Relaxed surfaces of Co5Ir13Mn2 (R3m)

Miller indices refer to the conventional cell with roughly a = 5.4 Å, c = 32.3 Å. A slab's termination, or an adsorbate's site, needn't be the most stable one. Unless it was free, the lattice is the bulk crystal's, which may come from another functional.

A (0001) slab (Co5Ir13Mn2, net moment 3 μB), relaxed in RPBE with the first 8 atoms held:
20
Lattice="5.4096 0 0 -2.7048 4.6848 0 0 0 22.9249" pbc="T T F"
Ir -1.334 2.353 5.947
Ir 1.334 2.353 5.947
Ir 0 4.664 5.947
Co 0 0 5.971
Ir 1.343 0.775 8.112
Ir 4.067 0.775 8.112
Mn 0 3.123 8.111
Ir 2.705 3.134 8.112
Mn 0 0 10.251
Ir -1.339 2.35 10.336
Ir 1.339 2.35 10.336
Ir 0 4.67 10.336
Co 0 1.56 12.43
Co 2.705 1.562 12.422
Co -1.354 3.905 12.43
Co 1.354 3.905 12.43
Ir 0 0 14.481
Ir -1.35 2.344 14.48
Ir 1.35 2.344 14.48
Ir 0 4.682 14.48

A (0001) slab with N added as an adsorbate (Co15Ir39Mn6N, net moment 7.1 μB), relaxed in RPBE with the first 36 atoms held:
61
Lattice="0 9.3697 0 -8.1144 4.6848 0 0 0 22.9249" pbc="T T F"
Ir 0 0 5.946
Ir -4.059 2.344 5.943
Ir -1.35 2.344 5.943
Ir -5.41 4.683 5.943
Ir -2.705 4.685 5.946
Ir 0 4.683 5.943
Ir -6.764 7.028 5.943
Ir -4.055 7.028 5.943
Ir -1.354 7.028 5.943
Ir -5.41 9.37 5.946
Ir -2.705 9.367 5.943
Ir -6.76 11.713 5.943
Co -2.705 1.562 8.001
Co 0 1.564 7.994
Co -6.76 3.903 7.994
Co -4.059 3.903 7.994
Co -1.35 3.903 7.994
Co -5.41 6.246 8.001
Co -2.705 6.249 7.994
Co 0 6.246 8.001
Co -6.764 8.588 7.994
Co -4.055 8.588 7.994
Co -1.355 8.588 7.994
Co -5.41 10.934 7.994
Ir -4.063 2.346 10.091
Ir -1.347 2.346 10.091
Ir -5.41 4.678 10.091
Ir 0 4.678 10.091
Ir -6.768 7.03 10.091
Ir -4.052 7.03 10.091
Ir -1.358 7.03 10.091
Ir -2.705 9.363 10.091
Ir -6.756 11.715 10.091
Mn 0 0 10.154
Mn -2.705 4.685 10.154
Mn -5.41 9.37 10.154
Ir -1.335 0.788 12.323
Mn -5.409 3.123 12.301
Ir -2.69 3.135 12.323
Mn 0 3.123 12.285
Ir -1.355 5.447 12.323
Ir -6.779 5.472 12.323
Ir -4.048 5.46 12.312
Ir -5.424 7.82 12.324
Mn -2.705 7.808 12.301
Ir 0 7.819 12.312
Ir -6.759 10.132 12.324
Ir -4.067 10.145 12.312
Co -2.769 4.722 14.443
Co 0 9.296 14.443
Co -5.346 9.406 14.443
Ir -5.396 4.656 14.474
Ir -4.026 7.031 14.474
Ir -1.371 7.053 14.474
Ir -2.717 9.341 14.474
Ir -6.744 11.737 14.474
Ir -4.088 11.715 14.474
Ir -1.401 2.314 14.551
Ir -0.001 4.741 14.551
Ir -6.714 6.999 14.551
N 0 3.123 15.634

A (0001) slab with O added as an adsorbate (Co15Ir39Mn6O, net moment 7.6 μB), relaxed in RPBE with the first 36 atoms held:
61
Lattice="0 9.3697 0 -8.1144 4.6848 0 0 0 22.9249" pbc="T T F"
Ir 0 0 5.946
Ir -4.059 2.344 5.943
Ir -1.35 2.344 5.943
Ir -5.41 4.683 5.943
Ir -2.705 4.685 5.946
Ir 0 4.683 5.943
Ir -6.764 7.028 5.943
Ir -4.055 7.028 5.943
Ir -1.354 7.028 5.943
Ir -5.41 9.37 5.946
Ir -2.705 9.367 5.943
Ir -6.76 11.713 5.943
Co -2.705 1.562 8.001
Co 0 1.564 7.994
Co -6.76 3.903 7.994
Co -4.059 3.903 7.994
Co -1.35 3.903 7.994
Co -5.41 6.246 8.001
Co -2.705 6.249 7.994
Co 0 6.246 8.001
Co -6.764 8.588 7.994
Co -4.055 8.588 7.994
Co -1.355 8.588 7.994
Co -5.41 10.934 7.994
Ir -4.063 2.346 10.091
Ir -1.347 2.346 10.091
Ir -5.41 4.678 10.091
Ir 0 4.678 10.091
Ir -6.768 7.03 10.091
Ir -4.052 7.03 10.091
Ir -1.358 7.03 10.091
Ir -2.705 9.363 10.091
Ir -6.756 11.715 10.091
Mn 0 0 10.154
Mn -2.705 4.685 10.154
Mn -5.41 9.37 10.154
Ir -1.34 0.787 12.323
Mn -5.41 3.124 12.3
Ir -2.693 3.131 12.323
Mn 0 3.123 12.287
Ir -6.775 5.472 12.323
Ir -4.043 5.458 12.3
Ir -1.353 5.452 12.323
Ir -5.421 7.816 12.323
Mn -2.705 7.808 12.3
Ir 0 7.824 12.3
Ir -6.761 10.137 12.323
Ir -4.071 10.142 12.3
Co -2.748 4.71 14.446
Co 0 9.32 14.446
Co -5.366 9.395 14.446
Ir -1.391 2.32 14.538
Ir -5.404 4.656 14.467
Ir 0.001 4.728 14.538
Ir -6.724 7.006 14.538
Ir -4.029 7.037 14.467
Ir -1.375 7.046 14.467
Ir -2.71 9.34 14.467
Ir -6.74 11.731 14.467
Ir -4.085 11.723 14.467
O 0 3.123 15.794

A (0001) slab with O added as an adsorbate (Co15Ir39Mn6O, net moment 9.5 μB), relaxed in RPBE with the first 36 atoms held:
61
Lattice="0 9.3697 0 -8.1144 4.6848 0 0 0 22.9249" pbc="T T F"
Ir 0 0 5.946
Ir -4.059 2.344 5.943
Ir -1.35 2.344 5.943
Ir -5.41 4.683 5.943
Ir -2.705 4.685 5.946
Ir 0 4.683 5.943
Ir -6.764 7.028 5.943
Ir -4.055 7.028 5.943
Ir -1.354 7.028 5.943
Ir -5.41 9.37 5.946
Ir -2.705 9.367 5.943
Ir -6.76 11.713 5.943
Co -2.705 1.562 8.001
Co 0 1.564 7.994
Co -6.76 3.903 7.994
Co -4.059 3.903 7.994
Co -1.35 3.903 7.994
Co -5.41 6.246 8.001
Co -2.705 6.249 7.994
Co 0 6.246 8.001
Co -6.764 8.588 7.994
Co -4.055 8.588 7.994
Co -1.355 8.588 7.994
Co -5.41 10.934 7.994
Ir -4.063 2.346 10.091
Ir -1.347 2.346 10.091
Ir -5.41 4.678 10.091
Ir 0 4.678 10.091
Ir -6.768 7.03 10.091
Ir -4.052 7.03 10.091
Ir -1.358 7.03 10.091
Ir -2.705 9.363 10.091
Ir -6.756 11.715 10.091
Mn 0 0 10.154
Mn -2.705 4.685 10.154
Mn -5.41 9.37 10.154
Ir -1.344 0.776 12.317
Mn -5.414 3.126 12.316
Ir -2.711 3.138 12.312
Mn -0.001 3.115 12.299
Ir -6.772 5.453 12.327
Ir -4.052 5.455 12.32
Ir -1.366 5.463 12.303
Ir -5.414 7.821 12.303
Mn -2.698 7.813 12.299
Ir -4.073 10.148 12.312
Ir -6.75 10.151 12.32
Ir -8.109 12.508 12.327
Co -2.732 4.687 14.444
Co -5.425 9.392 14.444
Co -0.046 0.026 14.542
Ir -4.046 2.336 14.475
Ir -1.336 2.358 14.472
Ir -0.009 4.685 14.466
Ir -4.062 7.035 14.466
Ir -1.436 7.014 14.464
Ir -6.792 7.107 14.464
Ir -2.71 9.348 14.472
Ir -5.356 4.708 14.554
Ir -6.755 11.654 14.554
O -6.833 3.945 15.721

A (0001) slab with O added as an adsorbate (Co15Ir39Mn6O, net moment 9.4 μB), relaxed in RPBE with the first 36 atoms held:
61
Lattice="0 9.3697 0 -8.1144 4.6848 0 0 0 22.9249" pbc="T T F"
Ir 0 0 5.946
Ir -4.059 2.344 5.943
Ir -1.35 2.344 5.943
Ir -5.41 4.683 5.943
Ir -2.705 4.685 5.946
Ir 0 4.683 5.943
Ir -6.764 7.028 5.943
Ir -4.055 7.028 5.943
Ir -1.354 7.028 5.943
Ir -5.41 9.37 5.946
Ir -2.705 9.367 5.943
Ir -6.76 11.713 5.943
Co -2.705 1.562 8.001
Co 0 1.564 7.994
Co -6.76 3.903 7.994
Co -4.059 3.903 7.994
Co -1.35 3.903 7.994
Co -5.41 6.246 8.001
Co -2.705 6.249 7.994
Co 0 6.246 8.001
Co -6.764 8.588 7.994
Co -4.055 8.588 7.994
Co -1.355 8.588 7.994
Co -5.41 10.934 7.994
Ir -4.063 2.346 10.091
Ir -1.347 2.346 10.091
Ir -5.41 4.678 10.091
Ir 0 4.678 10.091
Ir -6.768 7.03 10.091
Ir -4.052 7.03 10.091
Ir -1.358 7.03 10.091
Ir -2.705 9.363 10.091
Ir -6.756 11.715 10.091
Mn 0 0 10.154
Mn -2.705 4.685 10.154
Mn -5.41 9.37 10.154
Mn -5.423 3.138 12.312
Ir -2.7 3.134 12.29
Ir -4.064 5.448 12.336
Ir -6.775 5.458 12.278
Ir -1.369 5.46 12.309
Mn -8.108 7.789 12.312
Ir -5.428 7.811 12.336
Mn -2.709 7.806 12.294
Ir -0.005 7.827 12.329
Ir -6.75 10.149 12.29
Ir -4.07 10.139 12.309
Ir -1.338 10.137 12.329
Ir -4.08 2.373 14.464
Ir -1.392 2.386 14.453
Co -2.712 4.692 14.454
Ir -1.368 7.035 14.479
Ir -4.003 7.059 14.464
Ir -8.099 9.335 14.464
Co -0.05 9.341 14.512
Co -5.406 9.36 14.454
Ir -2.706 9.353 14.479
Ir -6.745 11.656 14.453
Ir -5.334 4.643 14.567
Ir -6.761 7.113 14.567
O -6.833 5.425 15.683
